Relaxed structures from a DFT study of Lu in place of Al at the 180° domain wall on (21-30) in wurtzite AlN

They can include metastable forms and reference structures, such as a clean host or a free molecule. Learned potentials proposed many of the starting structures, and made any amorphous part.

The defect with the wall at one place (Al107LuN108), relaxed in r2SCAN+rVV10:
216
Lattice="9.9454 0 0 0 8.2116 0 -0.0002 2.931 27.5021" pbc="T T T"
N 2.641 0.239 0.386
N 7.611 0.242 0.391
Al 4.555 0.251 0.391
Al 9.525 0.252 0.402
N 0.154 1.982 0.727
Al 2.069 1.969 0.727
N 5.124 1.983 0.723
Al 7.039 1.971 0.728
N 2.637 5.527 1.405
Al 4.556 5.529 1.413
N 7.608 5.528 1.407
Al 9.528 5.53 1.417
N 0.167 7.277 1.724
Al 2.053 7.271 1.711
N 5.139 7.278 1.719
Al 7.024 7.272 1.713
N 2.65 2.59 2.396
Al 4.54 2.588 2.391
N 7.623 2.591 2.397
Al 9.513 2.588 2.393
N 0.165 4.34 2.735
Al 2.055 4.345 2.727
N 5.137 4.34 2.733
Al 7.027 4.346 2.728
N 2.646 7.867 3.406
Al 4.541 7.869 3.411
N 7.618 7.867 3.408
Al 9.514 7.869 3.413
N 0.16 1.414 3.747
Al 2.057 1.412 3.747
N 5.132 1.414 3.746
Al 7.029 1.412 3.747
N 2.647 4.931 4.421
Al 4.542 4.93 4.424
N 7.619 4.931 4.421
Al 9.515 4.93 4.425
N 0.16 6.689 4.756
Al 2.058 6.69 4.755
N 5.132 6.689 4.756
Al 7.03 6.69 4.756
N 2.646 2 5.438
Al 4.545 1.999 5.438
N 7.619 2 5.438
Al 9.517 1.999 5.438
N 0.16 3.758 5.772
Al 2.056 3.759 5.769
N 5.133 3.758 5.773
Al 7.029 3.759 5.77
N 2.646 7.275 6.447
Al 4.543 7.277 6.446
N 7.619 7.276 6.447
Al 9.516 7.277 6.444
N 0.159 0.822 6.787
Al 2.055 0.82 6.783
N 5.132 0.822 6.788
Al 7.028 0.821 6.783
N 2.651 4.348 7.46
Al 4.541 4.343 7.467
N 7.623 4.349 7.461
Al 9.514 4.343 7.465
N 0.164 6.099 7.792
Al 2.054 6.101 7.801
N 5.136 6.099 7.797
Al 7.025 6.102 7.8
N 2.654 1.41 8.475
Al 4.539 1.416 8.484
N 7.626 1.411 8.476
Al 9.512 1.417 8.482
N 0.152 3.16 8.783
Al 2.071 3.158 8.779
N 5.122 3.161 8.789
Al 7.041 3.159 8.78
N 2.64 6.705 9.468
Al 4.554 6.719 9.466
N 7.61 6.709 9.465
Al 9.524 6.721 9.456
N 0.155 8.447 9.805
Al 2.069 8.436 9.803
N 5.125 8.448 9.81
Al 7.039 8.438 9.803
Al 0.253 3.769 10.556
N 2.168 3.758 10.557
Al 5.226 3.77 10.565
N 7.139 3.76 10.558
Al 2.743 5.487 10.896
N 4.655 5.501 10.894
Al 7.713 5.49 10.892
N 9.628 5.501 10.874
Al 0.251 9.048 11.582
N 2.171 9.045 11.58
Al 5.224 9.049 11.589
N 7.143 9.047 11.579
Al 2.755 2.579 11.884
N 4.641 2.586 11.895
Al 7.727 2.58 11.882
N 9.612 2.583 11.88
Al 0.272 6.109 12.532
N 2.161 6.109 12.564
Al 5.239 6.107 12.561
N 7.127 6.11 12.559
Al 2.754 7.863 12.902
N 4.644 7.859 12.911
Al 7.723 7.862 12.899
N 9.615 7.851 12.896
Al 0.262 3.173 13.571
N 2.16 3.173 13.581
Al 5.239 3.176 13.589
N 7.136 3.175 13.583
Al 2.75 4.931 13.918
N 4.644 4.934 13.918
Al 7.726 4.936 13.909
N 9.622 4.941 13.867
Al 0.268 8.433 14.585
N 2.162 8.444 14.601
Al 5.237 8.448 14.603
N 7.133 8.445 14.595
Al 2.749 1.995 14.932
N 4.645 1.996 14.935
Al 7.723 1.991 14.929
N 9.621 1.967 14.898
Al 0.263 5.522 15.55
N 2.168 5.516 15.618
Al 5.238 5.53 15.604
N 7.121 5.537 15.592
Al 2.746 7.28 15.962
N 4.641 7.282 15.962
Al 7.723 7.283 15.955
N 9.628 7.279 15.963
Al 0.265 2.572 16.572
N 2.169 2.591 16.63
Al 5.237 2.571 16.631
N 7.12 2.563 16.624
N 9.543 4.285 16.749
Al 7.682 4.33 16.916
Al 2.807 4.343 16.96
N 4.7 4.345 16.965
Al 5.239 7.878 17.648
N 7.126 7.881 17.639
Al 0.262 7.926 17.653
N 2.165 7.866 17.664
Al 2.744 9.633 18
N 4.638 9.63 17.999
Al 7.727 9.635 17.993
N 9.63 9.686 17.989
Lu 0.196 4.926 18.671
N 2.344 4.929 18.676
Al 5.259 4.93 18.678
N 7.209 4.928 18.676
Al 2.805 6.709 19.022
N 4.7 6.707 19.022
Al 7.684 6.749 19.032
N 9.55 6.916 19.063
Al 0.258 10.166 19.74
N 2.165 10.21 19.704
Al 5.24 10.19 19.699
N 7.126 10.177 19.697
N 4.701 3.749 20.049
Al 2.805 3.746 20.052
Al 7.684 3.719 20.086
N 9.545 3.618 20.218
N 2.17 7.272 20.715
Al 5.238 7.28 20.736
N 7.121 7.277 20.745
Al 0.266 7.305 20.755
Al 2.749 9.036 21.066
N 4.643 9.037 21.066
Al 7.729 9.031 21.074
N 9.623 9.03 21.116
N 2.168 4.334 21.736
Al 0.263 4.311 21.801
Al 5.238 4.343 21.755
N 7.121 4.344 21.766
Al 2.747 6.098 22.077
N 4.642 6.101 22.08
Al 7.725 6.098 22.083
N 9.628 6.088 22.082
Al 0.263 9.626 22.79
N 2.163 9.62 22.763
Al 5.235 9.622 22.761
N 7.134 9.624 22.764
Al 2.753 3.167 23.1
N 4.646 3.168 23.102
Al 7.727 3.169 23.11
N 9.621 3.163 23.157
Al 0.263 6.685 23.779
N 2.161 6.683 23.771
Al 5.238 6.687 23.771
N 7.137 6.685 23.776
Al 2.754 8.441 24.109
N 4.65 8.444 24.113
Al 7.725 8.443 24.112
N 9.621 8.439 24.128
Al 0.27 3.755 24.827
N 2.161 3.76 24.793
Al 5.238 3.754 24.797
N 7.127 3.76 24.798
Al 2.756 5.513 25.131
N 4.645 5.511 25.125
Al 7.726 5.512 25.135
N 9.617 5.512 25.135
Al 0.269 9.037 25.821
N 2.156 9.032 25.803
Al 5.242 9.039 25.811
N 7.128 9.034 25.805
Al 2.741 10.78 26.111
N 4.658 10.783 26.118
Al 7.712 10.782 26.116
N 9.632 10.78 26.137
Al 0.254 6.132 26.802
N 2.169 6.117 26.799
Al 5.226 6.131 26.795
N 7.14 6.119 26.801
Al 2.741 7.848 27.132
Al 7.713 7.849 27.134
N 4.654 7.86 27.137
N 9.627 7.859 27.145

The defect with the wall at one place (Al107LuN108), relaxed in r2SCAN+rVV10:
216
Lattice="9.9454 0 0 0 8.2116 0 -0.0002 2.931 27.5021" pbc="T T T"
N 2.646 0.241 0.364
N 7.617 0.239 0.363
Al 4.559 0.252 0.371
Al 9.532 0.251 0.362
N 0.157 1.982 0.68
Al 2.072 1.972 0.698
N 5.13 1.983 0.7
Al 7.042 1.969 0.701
N 2.642 5.529 1.385
Al 4.561 5.53 1.395
N 7.614 5.527 1.386
Al 9.534 5.529 1.388
N 0.173 7.277 1.686
Al 2.058 7.273 1.688
N 5.144 7.279 1.701
Al 7.03 7.272 1.69
Al 9.513 2.591 2.338
N 2.658 2.591 2.365
Al 4.546 2.588 2.367
N 7.624 2.591 2.37
N 0.169 4.333 2.702
Al 2.061 4.344 2.704
N 5.141 4.341 2.717
Al 7.031 4.345 2.708
N 2.648 7.868 3.389
Al 4.545 7.869 3.395
N 7.625 7.866 3.387
Al 9.523 7.866 3.377
N 0.163 1.422 3.673
Al 2.059 1.418 3.715
N 5.14 1.416 3.725
Al 7.035 1.412 3.724
N 2.652 4.927 4.401
Al 4.548 4.929 4.409
N 7.622 4.926 4.407
Al 9.517 4.915 4.391
N 0.163 6.66 4.704
Al 2.062 6.684 4.735
N 5.14 6.689 4.741
Al 7.036 6.689 4.738
N 2.664 2.019 5.398
Al 4.547 2.012 5.41
N 7.617 1.998 5.424
Al 9.521 2.003 5.356
N 0.157 3.761 5.769
Al 2.061 3.764 5.761
N 5.144 3.764 5.768
Al 7.039 3.761 5.768
N 2.665 7.257 6.43
Al 4.548 7.265 6.437
N 7.615 7.285 6.436
Al 9.52 7.265 6.378
N 0.241 0.767 6.554
Al 2.103 0.812 6.722
N 5.085 0.827 6.771
Al 6.979 0.825 6.766
N 2.659 4.363 7.445
N 7.619 4.348 7.47
Al 4.545 4.359 7.454
Al 9.523 4.408 7.459
Al 2.057 6.116 7.799
N 5.146 6.112 7.806
Al 7.041 6.115 7.806
N 0.154 6.167 7.795
N 2.574 1.409 8.482
Al 4.526 1.412 8.484
N 7.443 1.411 8.483
Lu 9.591 1.407 8.477
Al 2.1 3.231 8.838
N 5.084 3.188 8.828
Al 6.98 3.19 8.828
N 0.235 3.398 8.87
Al 9.526 6.648 9.546
N 2.659 6.658 9.503
Al 4.545 6.671 9.505
N 7.62 6.691 9.51
Al 2.1 8.412 9.892
N 5.084 8.442 9.855
Al 6.98 8.44 9.858
N 0.239 8.311 10.025
Al 4.547 3.761 10.542
N 7.615 3.753 10.521
N 2.663 3.759 10.552
Al 9.519 3.787 10.562
N 0.161 5.511 10.922
Al 2.056 5.513 10.88
N 5.142 5.519 10.872
Al 7.035 5.518 10.872
N 7.616 9.027 11.542
N 2.663 9.037 11.572
Al 4.547 9.036 11.562
Al 9.521 9.004 11.607
N 0.157 2.57 11.888
Al 2.06 2.579 11.889
N 5.143 2.582 11.886
Al 7.037 2.58 11.883
N 2.651 6.106 12.57
Al 4.549 6.104 12.567
N 7.622 6.102 12.569
Al 9.521 6.108 12.596
Al 2.058 7.862 12.916
N 5.139 7.862 12.908
Al 7.031 7.86 12.906
N 0.164 7.856 12.963
N 2.648 3.167 13.582
Al 4.547 3.169 13.577
N 7.624 3.165 13.577
Al 9.521 3.167 13.585
N 0.164 4.921 13.934
Al 2.06 4.925 13.918
N 5.135 4.926 13.919
Al 7.031 4.923 13.915
Al 4.546 8.447 14.603
Al 9.514 8.448 14.633
N 2.658 8.453 14.604
N 7.624 8.453 14.599
N 0.168 1.993 14.941
Al 2.058 1.994 14.941
N 5.14 1.993 14.931
Al 7.029 1.995 14.937
N 2.657 5.516 15.611
Al 4.542 5.521 15.617
N 7.629 5.514 15.609
Al 9.515 5.519 15.627
N 0.152 7.261 15.943
Al 2.073 7.263 15.922
N 5.126 7.265 15.924
Al 7.044 7.261 15.917
N 2.644 2.601 16.607
Al 4.558 2.612 16.601
N 7.615 2.599 16.605
Al 9.53 2.614 16.608
Al 2.072 4.33 16.94
N 5.13 4.342 16.943
Al 7.043 4.329 16.938
N 0.158 4.341 16.951
Al 0.26 7.876 17.71
N 2.174 7.866 17.699
Al 5.23 7.876 17.699
N 7.144 7.864 17.694
Al 2.746 9.596 18.036
N 4.66 9.607 18.031
Al 7.716 9.593 18.035
N 9.63 9.607 18.035
Al 0.257 4.943 18.725
N 2.176 4.941 18.715
Al 5.229 4.942 18.721
N 7.148 4.939 18.713
Al 2.761 6.685 19.021
N 4.646 6.69 19.027
Al 7.732 6.684 19.019
N 9.617 6.69 19.032
Al 0.272 10.213 19.701
N 2.162 10.215 19.705
Al 5.245 10.212 19.699
N 7.134 10.214 19.704
Al 2.757 3.759 20.036
N 4.648 3.753 20.041
Al 7.729 3.758 20.035
N 9.62 3.753 20.043
Al 0.271 7.281 20.721
N 2.167 7.28 20.715
Al 5.243 7.281 20.719
N 7.139 7.28 20.714
Al 2.755 9.037 21.055
N 4.652 9.038 21.054
Al 7.728 9.036 21.055
N 9.625 9.038 21.055
Al 0.27 4.343 21.733
N 2.166 4.344 21.73
Al 5.242 4.342 21.732
N 7.138 4.343 21.729
Al 2.754 6.103 22.064
N 4.652 6.101 22.064
Al 7.726 6.103 22.063
N 9.624 6.101 22.064
Al 0.268 9.623 22.746
N 2.166 9.625 22.746
Al 5.24 9.623 22.746
N 7.138 9.624 22.746
Al 2.756 3.172 23.078
N 4.652 3.171 23.081
Al 7.729 3.171 23.077
N 9.624 3.171 23.08
Al 0.269 6.69 23.752
N 2.166 6.688 23.755
Al 5.242 6.69 23.754
N 7.138 6.688 23.755
Al 2.757 8.445 24.091
N 4.652 8.446 24.096
Al 7.729 8.444 24.091
N 9.625 8.446 24.095
Al 0.27 3.756 24.773
N 2.161 3.762 24.769
Al 5.243 3.756 24.775
N 7.133 3.761 24.768
Al 2.759 5.514 25.108
N 4.649 5.511 25.105
Al 7.731 5.514 25.109
N 9.62 5.512 25.1
Al 0.273 9.041 25.79
N 2.159 9.036 25.783
Al 5.246 9.04 25.792
N 7.131 9.034 25.783
Al 2.743 10.784 26.088
N 4.663 10.785 26.097
Al 7.713 10.782 26.087
N 9.632 10.784 26.091
Al 0.26 6.134 26.764
N 2.175 6.122 26.773
Al 5.23 6.131 26.774
N 7.144 6.118 26.776
Al 7.716 7.848 27.111
Al 2.746 7.851 27.111
N 4.66 7.861 27.119
N 9.629 7.86 27.113

The defect with the wall at one place (Al107LuN108), relaxed in r2SCAN+rVV10:
216
Lattice="9.9454 0 0 0 8.2116 0 -0.0002 2.931 27.5021" pbc="T T T"
N 2.643 0.241 0.373
N 7.615 0.241 0.374
Al 4.556 0.252 0.379
Al 9.529 0.252 0.379
N 0.156 1.982 0.711
Al 2.07 1.97 0.714
N 5.128 1.982 0.712
Al 7.042 1.97 0.715
N 2.64 5.528 1.392
Al 4.559 5.529 1.4
N 7.612 5.528 1.393
Al 9.531 5.53 1.399
N 0.17 7.278 1.705
Al 2.055 7.272 1.697
N 5.142 7.278 1.706
Al 7.028 7.272 1.698
N 2.654 2.59 2.383
Al 4.543 2.587 2.379
N 7.626 2.59 2.384
Al 9.516 2.588 2.377
N 0.168 4.34 2.715
Al 2.058 4.346 2.712
N 5.14 4.34 2.72
Al 7.03 4.346 2.713
N 2.65 7.866 3.393
Al 4.545 7.868 3.399
N 7.622 7.866 3.394
Al 9.518 7.868 3.396
N 0.164 1.412 3.73
Al 2.061 1.411 3.733
N 5.136 1.413 3.734
Al 7.033 1.411 3.735
N 2.651 4.931 4.405
Al 4.546 4.93 4.41
N 7.622 4.931 4.406
Al 9.518 4.931 4.403
N 0.164 6.688 4.741
Al 2.062 6.689 4.742
N 5.136 6.689 4.745
Al 7.035 6.69 4.744
N 2.651 1.998 5.424
Al 4.549 1.997 5.426
N 7.623 1.998 5.426
Al 9.521 1.997 5.421
N 0.165 3.757 5.742
Al 2.061 3.758 5.752
N 5.138 3.757 5.757
Al 7.032 3.758 5.753
N 2.65 7.274 6.436
Al 4.548 7.276 6.437
N 7.623 7.274 6.438
Al 9.52 7.276 6.432
N 0.161 0.82 6.77
Al 2.057 0.819 6.769
N 5.139 0.821 6.777
Al 7.036 0.821 6.776
N 2.661 4.35 7.44
Al 4.547 4.343 7.45
N 7.626 4.347 7.444
Al 9.518 4.341 7.429
N 0.167 6.09 7.776
Al 2.057 6.097 7.788
N 5.141 6.097 7.79
Al 7.031 6.1 7.793
N 2.662 1.407 8.46
Al 4.544 1.413 8.471
N 7.629 1.413 8.475
Al 9.519 1.416 8.471
N 0.175 3.165 8.728
Al 2.088 3.158 8.759
N 5.117 3.161 8.776
Al 7.038 3.164 8.767
Al 9.531 6.705 9.445
N 2.64 6.694 9.461
Al 4.551 6.71 9.461
N 7.618 6.704 9.461
N 0.179 8.419 9.763
Al 2.086 8.43 9.786
N 5.118 8.442 9.801
Al 7.034 8.431 9.798
Al 0.248 3.778 10.488
Al 5.222 3.784 10.549
N 7.118 3.786 10.537
N 2.171 3.755 10.55
Al 2.731 5.491 10.903
N 4.643 5.507 10.904
Al 7.712 5.499 10.902
N 9.634 5.506 10.903
Al 0.247 9.033 11.521
Al 5.217 9.034 11.585
N 7.118 9.026 11.578
N 2.177 9.05 11.57
N 9.529 2.523 11.652
Al 7.682 2.566 11.826
Al 2.804 2.578 11.869
N 4.687 2.586 11.886
N 2.157 6.111 12.584
Al 5.239 6.121 12.566
N 7.119 6.129 12.562
Al 0.262 6.17 12.57
Al 2.741 7.875 12.915
N 4.629 7.866 12.924
Al 7.724 7.878 12.914
N 9.621 7.923 12.912
Lu 0.189 3.169 13.582
N 2.337 3.172 13.592
Al 5.257 3.175 13.599
N 7.208 3.171 13.594
Al 2.801 4.949 13.942
N 4.697 4.949 13.942
Al 7.681 4.99 13.953
N 9.547 5.158 13.982
Al 5.237 8.431 14.622
N 7.123 8.418 14.62
N 2.161 8.45 14.623
Al 0.256 8.409 14.662
Al 2.799 1.989 14.968
N 4.697 1.99 14.967
Al 7.681 1.962 15.004
N 9.544 1.863 15.133
N 2.167 5.514 15.634
Al 0.263 5.546 15.674
Al 5.234 5.521 15.655
N 7.118 5.519 15.666
Al 2.746 7.278 15.985
N 4.639 7.278 15.986
Al 7.726 7.273 15.995
N 9.62 7.272 16.035
Al 0.261 2.554 16.718
N 2.166 2.575 16.656
Al 5.235 2.584 16.675
N 7.119 2.585 16.686
Al 2.745 4.34 16.996
N 4.639 4.342 17
Al 7.722 4.34 17.003
N 9.625 4.331 17.001
Al 0.262 7.868 17.707
N 2.16 7.862 17.681
Al 5.234 7.864 17.679
N 7.131 7.866 17.683
Al 2.75 9.619 18.022
N 4.643 9.62 18.022
Al 7.723 9.622 18.033
N 9.619 9.615 18.075
Al 0.262 4.927 18.699
N 2.159 4.928 18.69
Al 5.236 4.929 18.692
N 7.134 4.929 18.695
Al 2.75 6.687 19.032
N 4.647 6.688 19.031
Al 7.721 6.689 19.035
N 9.618 6.683 19.045
Al 0.267 10.209 19.741
N 2.163 10.21 19.715
Al 5.234 10.208 19.713
N 7.13 10.209 19.72
Al 2.751 3.757 20.046
N 4.647 3.757 20.045
Al 7.722 3.756 20.05
N 9.619 3.757 20.055
Al 0.263 7.274 20.733
N 2.161 7.276 20.724
Al 5.236 7.275 20.723
N 7.133 7.276 20.726
Al 2.752 9.034 21.065
N 4.647 9.033 21.064
Al 7.722 9.034 21.069
N 9.62 9.03 21.081
Al 0.264 4.345 21.744
N 2.161 4.344 21.737
Al 5.237 4.343 21.737
N 7.133 4.344 21.74
Al 2.751 6.102 22.076
N 4.648 6.101 22.075
Al 7.723 6.102 22.078
N 9.62 6.101 22.082
Al 0.264 9.621 22.766
N 2.163 9.622 22.757
Al 5.236 9.621 22.756
N 7.134 9.623 22.759
Al 2.753 3.171 23.087
N 4.648 3.17 23.088
Al 7.725 3.17 23.088
N 9.621 3.17 23.093
Al 0.265 6.689 23.769
N 2.162 6.687 23.767
Al 5.238 6.689 23.765
N 7.135 6.687 23.768
Al 2.754 8.444 24.102
N 4.649 8.445 24.107
Al 7.726 8.444 24.104
N 9.621 8.445 24.112
Al 0.267 3.755 24.786
N 2.158 3.761 24.778
Al 5.24 3.755 24.783
N 7.13 3.76 24.779
Al 2.756 5.513 25.121
N 4.645 5.51 25.116
Al 7.728 5.513 25.122
N 9.617 5.51 25.118
Al 0.271 9.04 25.805
N 2.156 9.035 25.794
Al 5.243 9.04 25.802
N 7.128 9.035 25.795
Al 2.74 10.783 26.098
N 4.659 10.785 26.105
Al 7.712 10.783 26.099
N 9.632 10.785 26.107
Al 0.256 6.13 26.786
N 2.17 6.118 26.788
Al 5.228 6.13 26.785
N 7.143 6.118 26.789
Al 2.743 7.849 27.12
Al 7.714 7.848 27.121
N 4.656 7.859 27.125
N 9.628 7.859 27.126

The defect with the wall at one place (Al107LuN108), relaxed in r2SCAN+rVV10:
216
Lattice="9.9454 0 0 0 8.2116 0 -0.0002 2.931 27.5021" pbc="T T T"
N 2.641 0.241 0.374
N 7.613 0.241 0.373
Al 4.555 0.252 0.379
Al 9.527 0.253 0.379
N 0.154 1.982 0.711
Al 2.068 1.97 0.714
N 5.126 1.983 0.711
Al 7.041 1.97 0.714
N 2.638 5.528 1.393
Al 4.557 5.53 1.401
N 7.609 5.528 1.392
Al 9.529 5.53 1.399
N 0.168 7.278 1.705
Al 2.053 7.272 1.698
N 5.14 7.278 1.706
Al 7.026 7.272 1.697
N 2.651 2.591 2.383
Al 4.54 2.588 2.378
N 7.623 2.591 2.382
Al 9.513 2.588 2.376
N 0.166 4.341 2.716
Al 2.056 4.346 2.714
N 5.138 4.341 2.72
Al 7.028 4.347 2.712
N 2.646 7.866 3.394
Al 4.542 7.868 3.399
N 7.619 7.867 3.393
Al 9.515 7.868 3.397
N 0.161 1.413 3.728
Al 2.057 1.411 3.732
N 5.133 1.414 3.731
Al 7.03 1.412 3.732
N 2.647 4.932 4.409
Al 4.542 4.932 4.41
N 7.619 4.933 4.405
Al 9.515 4.932 4.404
N 0.16 6.69 4.743
Al 2.059 6.691 4.745
N 5.133 6.691 4.746
Al 7.031 6.692 4.743
N 2.648 1.998 5.422
Al 4.544 1.998 5.422
N 7.619 2 5.421
Al 9.517 1.997 5.418
N 0.162 3.755 5.744
Al 2.058 3.757 5.758
N 5.132 3.757 5.757
Al 7.028 3.759 5.752
N 2.646 7.277 6.441
Al 4.545 7.278 6.44
N 7.619 7.279 6.437
Al 9.518 7.277 6.437
N 0.159 0.825 6.769
Al 2.054 0.825 6.77
N 5.135 0.826 6.774
Al 7.032 0.827 6.772
N 2.647 4.341 7.449
Al 4.54 4.347 7.444
N 7.619 4.346 7.439
Al 9.516 4.344 7.424
N 0.158 6.094 7.782
Al 2.054 6.095 7.786
N 5.133 6.101 7.792
Al 7.029 6.101 7.783
N 2.652 1.415 8.46
Al 4.54 1.412 8.466
N 7.625 1.419 8.468
Al 9.52 1.408 8.469
N 0.167 3.174 8.765
Al 2.058 3.169 8.81
N 5.131 3.168 8.791
Al 7.015 3.174 8.787
N 2.652 6.674 9.484
Al 4.534 6.694 9.487
N 7.628 6.695 9.475
Al 9.516 6.683 9.479
N 0.177 8.411 9.761
Al 2.089 8.428 9.779
N 5.112 8.441 9.792
Al 7.035 8.438 9.784
Al 9.481 3.798 10.405
N 2.661 3.763 10.483
Al 4.581 3.795 10.468
N 7.565 3.804 10.451
N 0.149 5.509 10.83
Al 2.072 5.49 10.824
N 5.115 5.532 10.825
Al 7.026 5.529 10.811
Al 0.258 9.028 11.519
N 2.183 9.038 11.565
Al 5.225 9.034 11.576
N 7.12 9.017 11.568
N 9.549 2.497 11.692
Al 2.813 2.544 11.906
Al 7.666 2.549 11.853
N 4.724 2.577 11.9
N 2.175 6.109 12.604
Al 5.225 6.132 12.604
N 7.132 6.135 12.586
Al 0.25 6.176 12.603
Al 2.748 7.863 12.912
N 4.63 7.874 12.924
Al 7.733 7.872 12.908
N 9.625 7.923 12.912
Lu 0.202 3.172 13.582
N 2.344 3.167 13.596
Al 5.266 3.175 13.596
N 7.206 3.175 13.597
Al 2.807 4.946 13.936
N 4.695 4.944 13.945
Al 7.686 4.992 13.948
N 9.545 5.154 13.988
N 2.165 8.449 14.621
Al 5.243 8.436 14.623
N 7.128 8.422 14.617
Al 0.261 8.411 14.663
Al 2.805 1.984 14.974
N 4.701 1.993 14.969
Al 7.687 1.962 15.005
N 9.549 1.864 15.133
N 2.17 5.509 15.633
Al 0.268 5.545 15.677
Al 5.238 5.52 15.659
N 7.121 5.518 15.665
Al 2.749 7.275 15.983
N 4.643 7.278 15.984
Al 7.728 7.273 15.992
N 9.624 7.271 16.033
Al 0.264 2.553 16.719
N 2.169 2.574 16.658
Al 5.239 2.584 16.676
N 7.123 2.586 16.686
Al 2.748 4.339 16.997
N 4.642 4.342 17.001
Al 7.725 4.34 17.003
N 9.628 4.33 17.003
Al 0.265 7.867 17.706
N 2.163 7.86 17.68
Al 5.237 7.863 17.678
N 7.134 7.865 17.681
Al 2.753 9.618 18.023
N 4.646 9.62 18.022
Al 7.726 9.621 18.032
N 9.622 9.614 18.075
Al 0.264 4.926 18.7
N 2.161 4.927 18.691
Al 5.238 4.929 18.693
N 7.137 4.929 18.696
Al 2.752 6.686 19.032
N 4.649 6.687 19.03
Al 7.723 6.688 19.034
N 9.621 6.682 19.045
Al 0.268 10.208 19.742
N 2.165 10.209 19.715
Al 5.237 10.208 19.713
N 7.132 10.209 19.72
Al 2.753 3.757 20.046
N 4.649 3.756 20.045
Al 7.724 3.756 20.05
N 9.621 3.757 20.055
Al 0.265 7.274 20.733
N 2.163 7.275 20.724
Al 5.238 7.275 20.723
N 7.135 7.276 20.726
Al 2.753 9.033 21.066
N 4.649 9.033 21.064
Al 7.724 9.034 21.068
N 9.621 9.03 21.081
Al 0.265 4.344 21.744
N 2.163 4.344 21.737
Al 5.238 4.342 21.737
N 7.134 4.344 21.739
Al 2.752 6.102 22.076
N 4.649 6.101 22.075
Al 7.724 6.101 22.077
N 9.621 6.1 22.082
Al 0.265 9.62 22.766
N 2.163 9.622 22.757
Al 5.237 9.621 22.756
N 7.134 9.622 22.759
Al 2.753 3.17 23.087
N 4.648 3.17 23.088
Al 7.725 3.17 23.088
N 9.621 3.17 23.093
Al 0.265 6.689 23.769
N 2.163 6.687 23.767
Al 5.238 6.689 23.765
N 7.135 6.687 23.767
Al 2.754 8.444 24.103
N 4.649 8.445 24.107
Al 7.726 8.444 24.103
N 9.621 8.444 24.113
Al 0.267 3.755 24.786
N 2.158 3.76 24.778
Al 5.24 3.755 24.783
N 7.13 3.76 24.778
Al 2.755 5.513 25.121
N 4.645 5.51 25.115
Al 7.728 5.513 25.121
N 9.617 5.51 25.118
Al 0.27 9.04 25.805
N 2.156 9.035 25.794
Al 5.242 9.04 25.802
N 7.127 9.035 25.794
Al 2.739 10.783 26.098
N 4.658 10.785 26.105
Al 7.711 10.783 26.098
N 9.631 10.785 26.107
Al 0.255 6.131 26.785
N 2.169 6.118 26.788
Al 5.227 6.131 26.784
N 7.141 6.118 26.788
Al 2.741 7.848 27.121
Al 7.713 7.848 27.12
N 4.655 7.86 27.126
N 9.627 7.859 27.126
